Relaxed structures from a DFT study of a free-standing (111) film of 2 cation layers cut from monoclinic (P21/c) Hf0.5Zr0.5O2; Hf and Zr in alternate planes, with 4 H2O taken up on each face per 49 Å² cell

They can include metastable forms, forms that only their symmetry keeps from distorting, and reference structures, such as a clean host or a free molecule. Many lattices were held, and may come from another functional. Learned potentials proposed many of the starting structures, and made any amorphous part.

A film (16 H, 4 Hf, 24 O and 4 Zr atoms), relaxed in r2SCAN+rVV10:
48
Lattice="7.2949 0 0 -3.1298 6.7151 0 0 0 22" pbc="T T F"
H 3.853 1.26 6.985
H 1.15 6.497 7.149
O 4.612 0.695 7.18
H 0.936 2.841 7.243
H 3.375 5.017 7.294
O 1.776 2.329 7.37
H 2.496 2.992 7.37
H -1.374 3.725 7.476
O 3.924 4.387 7.774
O -0.503 3.559 7.868
H -1.977 5.722 7.938
H -0.483 2.1 8.345
O -1.224 6.14 8.399
O -0.34 1.226 8.844
O 1.648 5.39 8.816
O 3.542 2.067 9.281
Zr 1.727 1.201 9.513
Zr 5.068 0.603 9.553
Hf -0.161 4.645 9.635
Hf 3.238 4.183 9.764
O 1.296 3.213 10.136
O 5.259 4.134 10.251
O 0.032 6.561 10.535
O 3.187 6.03 10.691
O 5.358 1.565 11.354
O 1.201 1.04 11.55
O 3.257 3.44 11.816
O -0.08 4.401 11.927
Zr 5.277 3.419 12.321
Hf 6.588 0.293 12.481
Zr 1.371 2.967 12.46
Hf -0.507 6.395 12.542
O -2.326 5.555 12.745
O 1.57 6.375 13.147
O -0.443 2.186 13.266
O 2.416 1.399 13.71
H 1.721 5.538 13.686
O 1.788 4.051 14.221
H 3.077 1.703 14.34
O 4.684 3.477 14.401
H 2.685 3.891 14.562
O -0.492 5.325 14.628
H -1.233 4.673 14.672
H 0.336 4.811 14.791
O 3.775 6.666 14.815
H 5.124 2.773 14.893
H 4.202 5.796 14.884
H 0.303 0.597 15.015

A film (16 H, 4 Hf, 24 O and 4 Zr atoms), relaxed in r2SCAN+rVV10:
48
Lattice="7.2949 0 0 -3.1298 6.7151 0 0 0 22" pbc="T T F"
H 3.86 1.269 6.985
H 1.151 6.505 7.146
O 4.617 0.701 7.179
H 0.943 2.843 7.243
H 3.381 5.015 7.29
O 1.782 2.333 7.372
H 2.502 2.997 7.372
H -1.372 3.726 7.479
O 3.925 4.381 7.769
O -0.5 3.561 7.869
H -1.966 5.73 7.931
H -0.476 2.101 8.344
O -1.216 6.144 8.397
O -0.333 1.228 8.843
O 1.654 5.394 8.815
O 3.549 2.07 9.283
Zr 1.734 1.205 9.514
Zr 5.075 0.606 9.552
Hf -0.155 4.648 9.634
Hf 3.244 4.186 9.763
O 1.302 3.216 10.136
O 5.264 4.14 10.251
O 0.037 6.564 10.535
O 3.192 6.033 10.691
O 5.366 1.569 11.352
O 1.206 1.043 11.55
O 3.263 3.443 11.814
O -0.075 4.405 11.926
Zr 5.282 3.422 12.32
Hf 6.594 0.296 12.481
Zr 1.377 2.971 12.459
Hf -0.501 6.399 12.542
O -2.321 5.558 12.75
O 1.575 6.379 13.146
O -0.436 2.189 13.265
O 2.426 1.405 13.706
H 1.727 5.542 13.685
O 1.793 4.055 14.22
H 3.093 1.716 14.328
O 4.687 3.467 14.397
H 2.689 3.895 14.563
O -0.487 5.325 14.628
H -1.226 4.672 14.671
H 0.342 4.811 14.789
O 3.779 6.681 14.816
H 5.134 2.765 14.885
H 4.221 5.819 14.889
H 0.295 0.626 15.015

A film (16 H, 4 Hf, 24 O and 4 Zr atoms), relaxed in r2SCAN+rVV10:
48
Lattice="7.2949 0 0 -3.1298 6.7151 0 0 0 22.3" pbc="T T F"
H 3.858 1.254 7.018
O 4.6 0.666 7.213
H 1.113 6.479 7.174
H 0.945 2.825 7.269
H 3.377 4.982 7.322
O 1.783 2.314 7.401
H 2.505 2.978 7.405
H -1.377 3.703 7.506
O 3.916 4.339 7.795
O -0.504 3.538 7.895
H -1.973 5.692 7.955
H -0.484 2.074 8.356
O -1.223 6.109 8.419
O -0.341 1.198 8.85
O 1.65 5.359 8.855
O 3.539 2.041 9.318
Zr 1.722 1.172 9.527
Zr 5.073 0.575 9.581
Hf -0.166 4.614 9.667
Hf 3.238 4.154 9.797
O 1.282 3.181 10.173
O 5.26 4.111 10.288
O 0.031 6.534 10.555
O 3.212 6.01 10.707
O 5.378 1.547 11.373
O 1.181 0.994 11.556
O 3.246 3.438 11.842
O -0.085 4.381 11.995
Zr 5.272 3.39 12.374
Hf 6.595 0.261 12.503
Zr 1.367 2.924 12.477
Hf -0.505 6.393 12.555
O -2.303 5.518 12.842
O 1.589 6.334 13.129
O -0.432 2.152 13.309
O 2.471 1.393 13.707
H 1.726 5.489 13.659
H 3.268 1.886 14.07
O 4.408 3.009 14.282
O 1.694 4.031 14.255
H 2.558 3.839 14.655
H 0.368 4.837 14.812
O -0.378 5.508 14.79
H -2.775 6.007 14.829
O 3.813 6.676 14.841
H 5.087 2.702 14.891
H 0.077 0.814 15.003
H -0.037 6.265 15.282
